Relaxed structures: Fm-3m Pt(100) on Fd-3m MgSc2S4(100)

8 cells of Pt(100) on 1 of MgSc2S4(100), with [010] along [011]; the film is strained by −4.5% and −4.5% in the plane and +6.0% along its normal. The learned potential PET-MAD placed the film on the substrate, for up to three pairs of terminations. DFT then relaxed up to 6 Å on each side of the interface, with the rest of the substrate held and the rest of the film rigid, and the same atoms of each slab alone.

The interface (Mg7Pt48S28Sc14), relaxed in r2SCAN+rVV10:
97
Lattice="7.5195 0 0 0 7.5195 0 0 0 44.8" pbc="T T F"
S 5.631 0.377 7.149
S 1.776 1.713 7.884
Sc 3.732 0.363 8.439
Mg 7.416 0.268 8.661
S 3.67 5.584 9.823
Sc 1.825 3.394 9.919
S 0.039 5.493 10.069
S 3.916 1.965 10.396
S 7.278 2.042 10.391
Sc 5.59 3.922 10.387
Mg 3.811 7.317 11.64
S 1.825 3.767 12.612
S 5.797 3.899 12.842
Sc 0.116 5.681 12.758
S 1.787 0.047 12.915
Sc 0.025 1.949 12.867
S 5.83 7.513 12.93
Mg 3.76 3.76 14.152
S 0 1.769 15.403
S 0 5.751 15.403
Sc 1.88 0 15.481
Sc 5.64 0 15.481
S 3.76 1.769 15.56
S 3.76 5.751 15.56
Mg 0 3.76 16.81
S 1.991 0 18.061
S 5.529 0 18.061
Sc 3.76 1.88 18.14
Sc 3.76 5.64 18.14
S 1.991 3.76 18.218
S 5.529 3.76 18.218
Mg 0 0 19.469
S 3.778 2.045 20.685
S 3.739 5.472 20.685
Sc 1.85 3.725 20.805
Sc 5.666 3.79 20.805
S 7.472 1.975 20.946
S 0.044 5.54 20.936
Mg 3.761 7.518 21.891
S 1.823 0.114 23.411
S 1.768 3.671 23.384
S 5.744 3.852 23.384
S 5.693 7.406 23.42
Sc 7.383 1.887 23.535
Sc 0.125 5.637 23.519
Mg 3.748 3.773 24.994
Sc 3.747 0.017 25.189
S 5.869 1.896 25.937
S 1.546 5.641 25.933
Pt 3.638 1.926 26.943
Pt 3.789 5.616 26.924
Pt 5.549 0.023 27.317
Pt 0.085 1.869 27.336
Pt 1.846 3.791 27.294
Pt 5.58 3.751 27.307
Pt 1.88 7.514 27.292
Pt 7.345 5.669 27.352
Pt 1.89 1.889 29.258
Pt 5.535 5.648 29.271
Pt 3.711 0.01 29.442
Pt 5.567 1.889 29.395
Pt 3.71 3.769 29.431
Pt 1.861 5.651 29.39
Pt 7.476 0.011 29.475
Pt 7.476 3.768 29.461
Pt 1.841 0.005 31.477
Pt 5.585 0.015 31.477
Pt 3.701 1.892 31.488
Pt 7.485 1.888 31.467
Pt 1.835 3.772 31.468
Pt 5.591 3.767 31.467
Pt 3.724 5.647 31.487
Pt 7.461 5.651 31.468
Pt 3.712 0.01 33.549
Pt 7.472 0.01 33.549
Pt 1.832 1.889 33.549
Pt 5.592 1.889 33.549
Pt 3.712 3.769 33.549
Pt 7.472 3.769 33.549
Pt 1.832 5.649 33.549
Pt 5.592 5.649 33.549
Pt 1.829 0.007 35.629
Pt 5.589 0.007 35.629
Pt 3.709 1.887 35.629
Pt 7.469 1.887 35.629
Pt 1.829 3.767 35.629
Pt 5.589 3.767 35.629
Pt 3.709 5.647 35.629
Pt 7.469 5.647 35.629
Pt 3.706 0.007 37.666
Pt 7.466 0.007 37.666
Pt 1.826 1.887 37.666
Pt 5.586 1.887 37.666
Pt 3.706 3.766 37.666
Pt 7.466 3.766 37.666
Pt 1.826 5.646 37.666
Pt 5.586 5.646 37.666

The strained slab of Fm-3m Pt(100) alone (Pt48), relaxed in r2SCAN+rVV10:
48
Lattice="7.5195 0 0 0 7.5195 0 0 0 24" pbc="T T F"
Pt 1.829 0.015 6.836
Pt 5.589 0.015 6.836
Pt 3.709 1.895 6.836
Pt 7.469 1.895 6.836
Pt 1.829 3.775 6.836
Pt 5.589 3.775 6.836
Pt 3.709 5.655 6.836
Pt 7.469 5.655 6.836
Pt 3.71 0.015 8.883
Pt 7.469 0.015 8.883
Pt 1.83 1.895 8.883
Pt 5.59 1.895 8.883
Pt 3.71 3.775 8.883
Pt 7.469 3.775 8.883
Pt 1.83 5.655 8.883
Pt 5.59 5.655 8.883
Pt 1.831 0.015 10.962
Pt 5.59 0.015 10.962
Pt 3.71 1.895 10.962
Pt 7.47 1.895 10.962
Pt 1.831 3.775 10.962
Pt 5.59 3.775 10.962
Pt 3.71 5.655 10.962
Pt 7.47 5.655 10.962
Pt 3.711 0.015 13.034
Pt 7.47 0.015 13.034
Pt 1.831 1.895 13.034
Pt 5.59 1.895 13.034
Pt 3.711 3.774 13.034
Pt 7.47 3.774 13.034
Pt 1.831 5.654 13.034
Pt 5.59 5.654 13.034
Pt 1.828 0.013 15.114
Pt 5.588 0.013 15.114
Pt 3.708 1.892 15.114
Pt 7.468 1.892 15.114
Pt 1.828 3.772 15.114
Pt 5.588 3.772 15.114
Pt 3.708 5.652 15.114
Pt 7.468 5.652 15.114
Pt 3.705 0.012 17.151
Pt 7.465 0.012 17.151
Pt 1.825 1.892 17.151
Pt 5.585 1.892 17.151
Pt 3.705 3.771 17.151
Pt 7.465 3.771 17.151
Pt 1.825 5.651 17.151
Pt 5.585 5.651 17.151
